Relaxed structures from a DFT study of interstitial H near the interface of amorphous ZrO2 on amorphous Al2O3

They can include metastable forms and reference structures, such as a clean host or a free molecule. Learned potentials proposed many of the starting structures, and made any amorphous part.

A periodic cell (Al52HO158Zr40, charge -1), relaxed in r2SCAN:
251
Lattice="11 0 0 0 11 0 0 0 23.5601" pbc="T T T"
O 0.703 4.514 0.132
Al 3.281 7.137 0.052
Zr 0.02 6.56 0.151
Zr 4.625 2.283 0.414
Zr 1.099 9.462 0.366
O 9.607 3.102 0.512
O 3.726 5.411 0.524
O 7.077 7.236 0.548
O 2.302 0.148 0.566
Zr 8.12 1.801 0.813
O 10.086 8.284 1.048
Zr 8.029 8.915 1.049
Zr 4.467 9.992 1.011
O 1.669 7.545 1.246
O 4.37 7.776 1.387
O 8.584 10.94 1.406
O 7.437 4.964 1.606
O 0.846 1.94 1.666
O 6.296 9.818 1.742
Zr 5.345 5.802 1.868
O 4.323 1.094 1.981
O 5 3.683 1.993
O 10.223 5.863 2.112
Zr 10.992 3.811 2.157
O 0.776 9.779 2.394
O 6.944 1.618 2.568
O 3.344 9.876 2.689
Zr 2.083 0.592 2.763
O 1.608 4.315 3.068
Zr 10.633 8.027 3.059
O 8.477 8.934 3.109
Zr 2.951 7.929 3.209
O 3.918 6.146 3.35
Zr 8.262 5.319 3.424
O 6.624 6.684 3.378
Zr 7.387 10.78 3.43
Zr 5.167 2.394 3.583
O 9.477 3.578 3.569
O 1.25 7.028 3.883
O 3.285 1.599 4.116
O 9.047 0.691 4.215
O 6.923 3.9 4.225
O 9.374 6.943 4.393
O 0.975 0.725 4.469
O 6.053 9.558 4.462
Zr 2.63 5.022 4.611
O 4.379 3.93 4.676
Zr 7.444 7.939 4.875
Zr 8.342 2.475 5.027
O 10.913 8.94 4.962
O 6.47 1.411 5.109
O 3.411 8.399 5.113
Zr 10.403 10.807 5.537
O 1.796 3.404 5.635
O 7.503 5.956 5.695
O 8.493 9.6 5.675
Zr 2.327 1.407 5.978
Zr 5.781 4.763 5.985
Zr 10.852 7.141 6.091
Zr 4.746 9.42 6.145
O 1.555 5.929 6.177
O 4.141 0.389 6.254
O 10.033 1.95 6.278
O 10.153 5.153 6.274
O 4.117 5.917 6.45
O 7.701 3.423 6.717
O 6.479 8.288 6.66
O 1.291 10.852 6.785
O 4.846 3.236 7.161
Zr 0.698 4.109 7.207
Zr 5.731 1.39 7.401
Zr 8.469 5.213 7.544
O 1.067 8.088 7.468
O 7.772 0.788 7.6
Zr 7.799 9.676 7.589
O 9.917 10.451 7.592
Zr 2.828 6.896 7.726
O 9.359 7.294 7.655
O 1.559 2.324 7.897
O 5.809 10.341 7.926
O 6.399 5.278 7.961
O 3.736 8.736 7.965
Zr 9.52 1.624 8.259
O 9.97 3.726 8.425
O 1.499 5.424 8.547
Zr 0.734 9.868 8.471
O 3.929 0.963 8.826
Zr 5.082 4.189 9.03
O 6.131 2.347 9.192
O 4.09 6.037 9.422
O 10.998 0.759 9.514
O 8.39 9.273 9.497
Zr 4.306 10.032 9.549
O 8.562 5.575 9.573
Zr 2.247 1.773 9.766
O 3.185 3.646 9.779
O 2.18 10.409 9.849
Zr 9.448 7.425 9.926
O 8.88 2.165 10.133
O 0.028 8.727 10.064
O 2.249 7.398 10.208
O 5.797 8.481 10.154
Zr 2.085 5.333 10.5
O 0.765 3.737 10.658
Zr 9.494 4.052 10.694
O 5.84 10.954 10.676
O 5.701 4.031 10.981
Zr 5.664 1.9 11.125
O 10.616 6.082 11.118
Zr 4.531 7.218 11.078
Zr 7.284 9.607 11.202
O 3.727 1.612 11.404
O 3.683 9.07 11.443
Zr 10.211 0.821 11.463
O 8.394 7.797 11.589
Zr 1.576 8.928 11.556
O 1.304 1.449 11.736
O 8.265 0.292 11.961
O 8.163 4.439 12.21
O 3.213 5.955 12.189
O 10.151 2.696 12.28
O 6.103 6.46 12.266
O 10.993 10.108 12.314
Al 0.856 3.172 12.368
Al 6.309 4.647 12.521
Al 2.774 1.249 12.883
O 6.6 2.147 12.923
Al 10.787 6.301 12.889
O 1.15 7.472 13.02
Al 7.505 7.269 13.117
O 6.931 9.063 13.144
O 0.66 4.783 13.219
H 4.83 3.871 13.398
O 2.152 10.524 13.426
Al 8.187 1.346 13.537
O 2.184 2.887 13.548
O 4.333 0.641 13.717
O 9.139 6.332 13.711
Al 2.793 6.63 13.816
O 9.873 0.746 13.886
Al 0.374 10.693 14.083
Al 8.488 4.574 14.178
O 3.571 8.244 14.156
Al 5.676 1.548 14.349
O 6.769 4.765 14.253
Al 3.643 10.063 14.415
O 8.703 2.83 14.499
O 7.059 0.445 14.685
O 4.383 5.939 14.665
Al 1.536 4.116 14.835
Al 6.887 9.657 14.824
O 6.795 7.391 14.925
O 0.886 1.208 15.13
Al 10.27 2.133 15.13
Al 5.269 4.482 15.103
O 1.964 5.858 15.237
Al 4.924 7.559 15.202
O 10.868 9.648 15.407
O 10.867 3.846 15.527
O 5.216 9.518 15.466
O 5.258 2.688 15.63
O 8.273 9.194 15.825
O 3.191 10.921 15.93
O 8.51 5.232 16.041
Al 8.235 7.32 16.087
Al 2.24 1.398 16.218
O 2.452 3.243 16.155
O 10.007 7.105 16.423
O 9.678 1.231 16.53
Al 9.337 10.437 16.557
Al 10.286 5.209 16.669
Al 0.08 8.474 16.698
O 4.258 7.353 16.854
O 5.774 4.843 17.01
Al 2.349 6.296 16.977
Al 4.364 10.344 17.195
O 1.646 7.944 17.341
Al 5.543 2.389 17.388
Al 7.529 4.699 17.438
O 0.8 5.519 17.534
O 7.28 2.872 17.555
O 7.316 7.17 17.639
O 5.388 0.701 17.7
O 8.029 0.006 17.801
Al 8.544 1.679 17.762
O 10.363 9.712 17.825
O 2.513 1.582 17.929
Al 2.558 3.424 17.957
Al 5.577 7.617 17.985
O 3.206 5.19 18.105
O 9.724 4.391 18.194
O 5.485 9.323 18.187
O 2.951 10.107 18.359
O 4.411 3.158 18.619
Al 4.912 4.973 18.621
Al 6.781 10.344 18.826
Al 2.137 8.684 18.87
O 1.221 3.543 19.163
Al 0.208 5.017 19.201
O 7.627 5.141 19.177
O 9.149 2.073 19.337
O 5.306 6.58 19.349
Al 2.679 0.527 19.434
Al 7.97 7.015 19.418
Al 10.688 10.393 19.426
O 7.571 8.913 19.643
O 0.85 0.656 19.721
Al 8.836 3.879 19.747
O 9.68 6.983 19.682
O 0.702 9.018 19.859
O 3.057 7.927 20.14
O 1.1 6.263 20.159
O 6.684 0.456 20.294
Al 0.992 2.308 20.404
O 2.743 1.986 20.507
O 5.349 4.446 20.456
Al 3.966 3.218 20.569
Al 10.993 7.584 20.597
O 9.444 10.799 20.579
Al 8.252 1.304 20.712
O 3.748 10.635 20.732
O 10.27 4.257 20.756
O 7.836 3.082 21.038
Al 2.681 6.318 20.978
O 7.236 6.998 21.145
Al 5.706 6.102 21.17
O 2.969 4.534 21.326
Al 5.256 0.309 21.445
Al 7.22 8.744 21.353
Al 3.953 8.887 21.371
O 5.053 2.246 21.601
O 5.638 9.385 21.737
Al 6.371 3.489 21.83
O 4.305 6.964 21.927
O 0.421 2.402 22.103
O 0.061 8.089 22.311
Al 9.493 10.637 22.326
O 8.438 1.029 22.486
Al 10.322 3.856 22.544
O 6.368 5.097 22.596
O 1.932 6.353 22.634
O 8.37 9.297 22.582
O 9.386 5.511 22.95
O 3.084 8.934 23.02
Al 2.465 4.553 23.095
O 0.026 10.962 23.09
O 5.082 0.384 23.224
O 2.735 2.784 23.432
Al 1.249 1.534 23.493
O 6.577 2.73 23.495
Al 7.728 5.701 23.543

A periodic cell (Al52HO158Zr40, charge -1), relaxed in r2SCAN:
251
Lattice="11 0 0 0 11 0 0 0 23.5601" pbc="T T T"
O 0.703 4.503 0.135
Al 3.28 7.124 0.074
Zr 0.02 6.554 0.167
Zr 4.614 2.239 0.417
Zr 1.111 9.463 0.383
O 9.602 3.087 0.51
O 3.722 5.394 0.535
O 7.106 7.256 0.483
O 2.303 0.148 0.551
Zr 8.122 1.781 0.823
Zr 4.49 9.967 1.028
O 10.099 8.277 1.058
Zr 8.043 8.915 1.078
O 1.676 7.548 1.243
O 4.391 7.744 1.399
O 8.623 10.929 1.37
O 7.431 4.971 1.591
O 0.849 1.935 1.657
O 6.314 9.816 1.765
Zr 5.346 5.758 1.879
O 4.336 1.047 1.975
O 4.99 3.639 1.988
O 10.226 5.856 2.11
Zr 0.009 3.805 2.171
O 0.744 9.814 2.381
O 6.953 1.587 2.566
O 3.307 9.842 2.652
Zr 2.073 0.575 2.756
O 1.613 4.311 3.087
Zr 10.649 8.034 3.074
O 8.495 8.952 3.126
Zr 2.994 7.896 3.226
O 6.65 6.712 3.335
Zr 8.274 5.332 3.419
O 3.958 6.1 3.378
Zr 7.403 10.772 3.49
Zr 5.185 2.345 3.58
O 9.489 3.584 3.565
O 1.269 7.057 3.876
O 3.316 1.522 4.116
O 9.076 0.719 4.212
O 6.932 3.897 4.189
O 9.379 6.954 4.386
O 0.976 0.733 4.461
O 6.054 9.562 4.478
O 4.398 3.849 4.686
Zr 2.668 4.984 4.652
Zr 7.436 7.943 4.869
Zr 8.358 2.494 5.028
O 10.91 8.94 4.975
O 6.505 1.397 5.106
O 3.468 8.421 5.079
Zr 10.418 10.809 5.528
O 1.832 3.359 5.641
O 7.488 5.962 5.65
O 8.471 9.649 5.657
Zr 2.353 1.384 5.974
Zr 5.797 4.73 5.96
O 1.511 5.866 6.128
Zr 10.866 7.124 6.101
O 10.087 5.131 6.224
Zr 4.737 9.411 6.214
O 4.172 0.413 6.326
O 10.048 1.985 6.293
O 4.075 5.802 6.449
O 7.649 3.443 6.691
O 6.49 8.29 6.673
O 1.314 10.834 6.761
Zr 0.612 4.067 7.142
O 4.888 3.246 7.198
Zr 5.771 1.424 7.466
Zr 8.457 5.238 7.535
O 1.06 8.077 7.47
O 7.799 0.797 7.648
O 9.33 7.314 7.641
Zr 7.82 9.669 7.588
O 9.946 10.442 7.58
Zr 2.798 6.785 7.794
O 1.514 2.283 7.916
O 6.42 5.34 7.92
O 3.691 8.772 7.983
O 5.846 10.349 7.95
Zr 9.564 1.585 8.28
O 9.904 3.706 8.41
O 1.143 5.48 8.481
Zr 0.777 9.856 8.457
O 4.036 1.042 8.921
Zr 5.132 4.275 9.021
O 6.229 2.494 9.244
O 4.246 6.171 9.406
O 0.009 0.71 9.547
O 8.431 9.296 9.506
Zr 4.328 10.055 9.545
O 3.235 3.675 9.605
O 8.588 5.591 9.572
Zr 2.237 1.796 9.77
O 2.207 10.465 9.83
Zr 9.497 7.44 9.924
O 0.125 8.685 10.065
O 8.954 2.149 10.151
O 5.802 8.529 10.191
Zr 2.179 5.352 10.257
O 2.369 7.396 10.517
O 0.812 3.685 10.589
Zr 9.637 4.064 10.595
O 5.877 0.002 10.677
Zr 5.63 1.919 11.1
O 5.51 4.105 11.126
O 10.61 6.073 11.129
Zr 4.482 7.29 11.111
Zr 7.3 9.629 11.189
Zr 10.205 0.87 11.484
O 3.706 1.703 11.46
O 3.736 9.24 11.458
O 8.452 7.849 11.601
Zr 1.627 9.008 11.601
O 1.307 1.461 11.775
O 8.24 0.343 11.968
O 8.261 4.463 12.148
O 10.202 2.75 12.284
Al 0.911 3.246 12.335
Al 6.556 4.839 12.279
O 6.162 6.564 12.25
O 10.959 10.115 12.329
O 3.197 5.772 12.38
H 3.719 5.016 12.684
Al 2.748 1.27 12.914
O 6.486 2.134 12.937
Al 10.769 6.292 12.885
Al 7.556 7.364 13.127
O 1.126 7.47 13.1
O 6.97 9.11 13.177
O 0.627 4.79 13.284
O 2.13 10.495 13.413
Al 8.123 1.355 13.521
O 2.253 2.966 13.537
O 9.093 6.341 13.709
O 4.254 0.681 13.826
O 9.82 0.754 13.89
Al 2.631 6.686 13.897
O 6.625 4.636 14.052
Al 8.417 4.568 14.132
Al 0.328 10.69 14.067
O 3.548 8.211 14.161
Al 5.636 1.562 14.403
Al 3.597 10.049 14.428
O 8.651 2.84 14.472
O 7.032 0.486 14.727
O 4.372 5.869 14.69
Al 6.863 9.714 14.84
Al 1.505 4.09 14.857
O 6.769 7.326 14.923
O 0.874 1.223 15.069
Al 10.226 2.132 15.099
Al 4.915 7.542 15.19
Al 5.42 4.639 15.324
O 1.925 5.837 15.308
O 5.189 9.514 15.435
O 10.831 9.658 15.417
O 10.831 3.821 15.546
O 5.227 2.843 15.566
O 8.234 9.185 15.825
O 8.424 5.218 15.975
O 3.061 10.798 15.956
Al 8.204 7.308 16.081
Al 2.193 1.341 16.227
O 2.393 3.199 16.18
O 9.98 7.084 16.392
O 9.65 1.226 16.516
Al 9.328 10.426 16.541
Al 10.231 5.187 16.626
Al 0.051 8.46 16.696
O 4.327 7.385 16.858
Al 2.231 6.242 17.038
O 5.851 4.899 17.077
Al 4.351 10.303 17.169
Al 5.493 2.421 17.332
O 1.621 7.92 17.349
O 5.271 0.752 17.428
O 7.239 2.849 17.541
Al 7.64 4.657 17.511
O 0.69 5.506 17.575
O 7.362 7.167 17.676
Al 8.508 1.66 17.753
O 10.333 9.691 17.828
O 8.016 10.98 17.805
O 2.457 1.54 17.939
Al 2.513 3.381 17.976
Al 5.62 7.634 18.003
O 9.551 4.361 18.112
O 3.177 5.18 18.102
O 5.554 9.36 18.199
O 2.978 10.068 18.388
O 4.388 3.164 18.589
Al 4.894 4.985 18.647
Al 2.132 8.659 18.881
Al 6.912 10.222 18.906
O 1.132 3.538 19.143
Al 0.117 5.048 19.243
O 9.121 2.052 19.329
O 7.592 5.115 19.252
Al 2.668 0.497 19.445
O 5.308 6.593 19.362
Al 10.674 10.368 19.434
Al 8.006 6.948 19.454
O 0.84 0.62 19.744
O 9.739 6.829 19.654
O 7.677 8.833 19.707
Al 8.784 3.832 19.778
O 0.674 8.978 19.843
O 1.118 6.232 20.172
O 3.044 7.911 20.158
O 6.682 0.418 20.265
Al 0.969 2.294 20.39
O 2.724 1.992 20.468
O 5.319 4.436 20.451
Al 3.953 3.207 20.577
Al 0.002 7.543 20.606
O 9.43 10.782 20.581
Al 8.24 1.274 20.715
O 10.221 4.24 20.744
O 3.731 10.625 20.752
O 7.795 3.035 21.039
Al 2.687 6.301 21.003
Al 5.707 6.077 21.18
O 7.262 6.942 21.172
O 2.958 4.516 21.336
Al 5.258 0.278 21.435
Al 7.242 8.676 21.418
Al 3.952 8.868 21.381
O 5.043 2.215 21.582
O 5.652 9.352 21.683
Al 6.351 3.456 21.852
O 4.31 6.942 21.932
O 0.413 2.405 22.09
O 0.041 8.06 22.302
Al 9.492 10.632 22.342
O 8.428 1.017 22.481
Al 10.316 3.849 22.557
O 6.359 5.066 22.598
O 1.935 6.344 22.648
O 8.385 9.286 22.6
O 9.391 5.495 22.943
O 3.105 8.918 23.031
Al 2.463 4.538 23.108
O 0.041 10.954 23.064
O 5.095 0.342 23.211
O 2.734 2.766 23.421
Al 1.241 1.524 23.484
O 6.559 2.694 23.499
Al 7.728 5.7 23.528

A periodic cell (Al52HO158Zr40, net moment 1 μB), relaxed in r2SCAN:
251
Lattice="11 0 0 0 11 0 0 0 23.5601" pbc="T T T"
O 0.693 4.503 0.135
Al 3.272 7.127 0.076
Zr 0.01 6.553 0.157
Zr 4.61 2.244 0.418
Zr 1.101 9.459 0.381
O 9.594 3.087 0.514
O 3.714 5.4 0.544
O 7.074 7.242 0.515
O 2.299 0.144 0.57
Zr 8.114 1.78 0.82
O 10.088 8.281 1.05
Zr 4.474 9.973 1.039
Zr 8.029 8.907 1.068
O 1.655 7.541 1.267
O 4.369 7.761 1.409
O 8.591 10.926 1.412
O 7.426 4.969 1.594
O 0.84 1.933 1.661
O 6.302 9.809 1.764
Zr 5.338 5.778 1.874
O 4.331 1.062 1.987
O 4.989 3.657 1.995
O 10.212 5.857 2.111
Zr 10.995 3.799 2.157
O 0.759 9.794 2.394
O 6.951 1.601 2.585
O 3.327 9.859 2.705
Zr 2.08 0.588 2.761
O 1.606 4.306 3.08
Zr 10.637 8.031 3.058
O 8.492 8.926 3.118
Zr 2.961 7.915 3.242
Zr 8.275 5.325 3.403
O 3.927 6.129 3.368
O 6.635 6.689 3.373
Zr 7.412 10.77 3.462
Zr 5.178 2.377 3.584
O 9.484 3.586 3.569
O 1.246 7.035 3.913
O 3.293 1.589 4.113
O 9.076 0.717 4.189
O 6.931 3.903 4.212
O 9.384 6.941 4.394
O 0.981 0.736 4.469
O 6.046 9.545 4.46
Zr 2.648 4.994 4.616
O 4.396 3.907 4.689
Zr 7.453 7.933 4.873
Zr 8.354 2.485 5.02
O 10.902 8.947 4.964
O 6.494 1.408 5.133
O 3.423 8.378 5.145
Zr 10.408 10.82 5.521
O 8.464 9.662 5.643
O 1.817 3.394 5.66
O 7.518 5.959 5.693
Zr 2.343 1.398 5.974
Zr 5.812 4.749 5.978
Zr 10.889 7.14 6.074
Zr 4.767 9.428 6.146
O 1.587 5.916 6.181
O 4.162 0.401 6.268
O 10.029 1.946 6.277
O 10.185 5.162 6.289
O 4.145 5.901 6.459
O 7.7 3.444 6.706
O 6.503 8.292 6.664
O 1.312 10.842 6.774
O 4.867 3.241 7.175
Zr 0.729 4.12 7.226
Zr 5.767 1.407 7.417
Zr 8.484 5.235 7.535
O 1.093 8.08 7.463
O 7.793 0.797 7.649
O 9.367 7.322 7.644
Zr 7.818 9.681 7.58
O 9.934 10.447 7.577
Zr 2.862 6.889 7.705
O 1.536 2.299 7.908
O 5.829 10.35 7.918
O 6.42 5.293 7.967
O 3.76 8.732 7.976
Zr 9.562 1.608 8.259
O 9.98 3.734 8.419
Zr 0.751 9.865 8.456
O 1.533 5.44 8.566
O 3.98 0.995 8.844
Zr 5.1 4.205 9.02
O 6.182 2.413 9.218
O 4.102 6.043 9.438
O 0.007 0.73 9.534
O 8.411 9.292 9.5
Zr 4.324 10.053 9.532
O 8.589 5.592 9.57
O 3.21 3.623 9.712
Zr 2.257 1.757 9.757
O 2.202 10.427 9.824
Zr 9.476 7.447 9.921
O 8.937 2.17 10.137
O 0.073 8.707 10.055
O 5.809 8.511 10.158
O 2.3 7.393 10.297
Zr 2.147 5.298 10.519
O 0.765 3.722 10.588
Zr 9.598 4.064 10.62
O 5.853 10.966 10.663
Zr 5.67 1.896 11.124
O 5.586 4.054 11.077
O 10.638 6.074 11.114
Zr 4.499 7.279 11.071
Zr 7.3 9.627 11.193
O 3.745 1.587 11.436
Zr 10.194 0.87 11.476
O 3.691 9.129 11.452
O 8.468 7.862 11.61
Zr 1.577 8.944 11.57
O 1.324 1.462 11.746
O 8.215 0.364 11.946
H 2.778 3.87 12.132
O 8.244 4.459 12.155
O 3.282 5.989 12.233
O 6.189 6.574 12.208
O 10.208 2.744 12.288
Al 0.924 3.2 12.33
Al 6.524 4.84 12.287
O 10.962 10.123 12.297
Al 2.768 1.193 12.888
Al 10.784 6.29 12.881
O 6.478 2.129 12.966
O 1.139 7.473 13.04
Al 7.563 7.361 13.128
O 0.714 4.794 13.217
O 6.971 9.115 13.173
O 2.125 10.477 13.4
Al 8.113 1.349 13.534
O 2.249 2.883 13.577
O 9.117 6.322 13.696
O 4.266 0.639 13.822
Al 2.752 6.626 13.829
O 9.817 0.748 13.867
O 6.62 4.644 14.053
Al 8.407 4.566 14.142
Al 0.327 10.684 14.059
O 3.556 8.211 14.17
Al 5.626 1.539 14.428
Al 3.587 10.025 14.441
O 8.646 2.835 14.467
O 7.034 0.474 14.736
O 4.383 5.886 14.686
Al 6.861 9.701 14.847
Al 1.514 4.109 14.86
O 6.779 7.335 14.914
O 0.862 1.218 15.066
Al 10.223 2.134 15.088
Al 4.915 7.552 15.205
Al 5.404 4.634 15.315
O 1.946 5.846 15.263
O 10.826 9.651 15.4
O 10.822 3.848 15.489
O 5.192 9.507 15.457
O 5.211 2.838 15.565
O 8.235 9.184 15.832
O 8.42 5.221 15.973
O 3.054 10.799 15.955
Al 8.2 7.316 16.094
Al 2.185 1.341 16.227
O 2.377 3.202 16.177
O 9.977 7.087 16.39
O 9.641 1.231 16.505
Al 9.324 10.429 16.542
Al 10.23 5.196 16.615
Al 0.055 8.461 16.686
O 4.317 7.379 16.87
Al 2.251 6.253 17.006
O 5.844 4.893 17.071
Al 4.347 10.309 17.175
Al 5.489 2.428 17.334
O 1.621 7.922 17.342
O 5.274 0.756 17.419
O 7.237 2.852 17.534
Al 7.634 4.659 17.507
O 0.705 5.501 17.544
O 7.349 7.167 17.68
Al 8.504 1.662 17.751
O 10.342 9.698 17.817
O 8.019 10.981 17.811
O 2.457 1.545 17.937
Al 2.51 3.388 17.972
Al 5.609 7.64 18.016
O 9.561 4.368 18.107
O 3.178 5.18 18.086
O 5.544 9.365 18.21
O 2.973 10.072 18.391
O 4.384 3.165 18.594
Al 4.889 4.986 18.643
Al 2.13 8.659 18.876
Al 6.907 10.227 18.909
O 1.134 3.543 19.141
Al 0.122 5.05 19.223
O 9.111 2.058 19.329
O 7.592 5.112 19.25
Al 2.661 0.502 19.446
O 5.302 6.59 19.371
Al 10.674 10.373 19.425
Al 7.998 6.946 19.458
O 0.834 0.628 19.742
O 9.731 6.834 19.651
O 7.665 8.831 19.709
Al 8.787 3.836 19.778
O 0.671 8.982 19.839
O 1.114 6.235 20.164
O 3.039 7.914 20.161
O 6.679 0.419 20.273
Al 0.964 2.302 20.391
O 2.719 1.995 20.474
O 5.321 4.433 20.455
Al 3.95 3.208 20.577
Al 10.997 7.546 20.596
O 9.427 10.782 20.574
Al 8.237 1.277 20.719
O 10.226 4.241 20.741
O 3.723 10.629 20.759
Al 2.678 6.305 21.002
O 7.807 3.041 21.058
Al 5.695 6.078 21.186
O 7.253 6.941 21.184
O 2.956 4.52 21.341
Al 5.251 0.28 21.442
Al 7.228 8.678 21.415
Al 3.941 8.874 21.385
O 5.038 2.217 21.592
O 5.642 9.355 21.697
Al 6.348 3.459 21.85
O 4.3 6.948 21.942
O 0.406 2.401 22.095
O 0.035 8.062 22.299
Al 9.494 10.62 22.327
O 8.428 1.003 22.49
Al 10.307 3.846 22.55
O 6.341 5.065 22.608
O 8.377 9.281 22.601
O 1.925 6.347 22.653
O 9.379 5.496 22.945
O 3.086 8.92 23.039
Al 2.457 4.54 23.109
O 0.032 10.951 23.076
O 5.082 0.345 23.222
O 2.727 2.767 23.43
Al 1.237 1.524 23.487
O 6.556 2.695 23.505
Al 7.715 5.699 23.524
